Relaxed structures: CuAl with Pt on 2 of 10 Cu sites and Bi on 2 of 10 Al sites

The cell and atoms relaxed within their starting symmetry. The learned potential PET-MAD chose the sites of any additives.

The crystal (Al8Bi2Cu8Pt2), relaxed in r2SCAN:
20
Lattice="6.5935 0.0179 0.029 2.7302 6.0427 0.0357 2.7752 1.8124 7.8628" pbc="T T T"
Al 4.172 0.939 0.377
Cu 3.332 3.382 0.396
Cu 7.254 4.57 0.965
Al 1.334 2.053 1.41
Al 5.385 3.204 2.028
Bi 3.111 5.359 2.337
Cu 3.213 2.608 2.985
Bi 6.483 6.026 3.287
Cu 7.416 3.391 3.56
Cu 8.039 1.149 4.317
Cu 4.61 4.274 4.404
Al 5.625 2.024 4.734
Pt 8.723 5.602 5.125
Al 9.242 2.973 5.454
Al 6.749 4.367 5.943
Al 10.817 5.811 6.519
Pt 4.792 3.152 6.919
Al 7.898 6.722 7.282
Cu 8.841 4.317 7.601
Cu 11.934 7.731 7.592
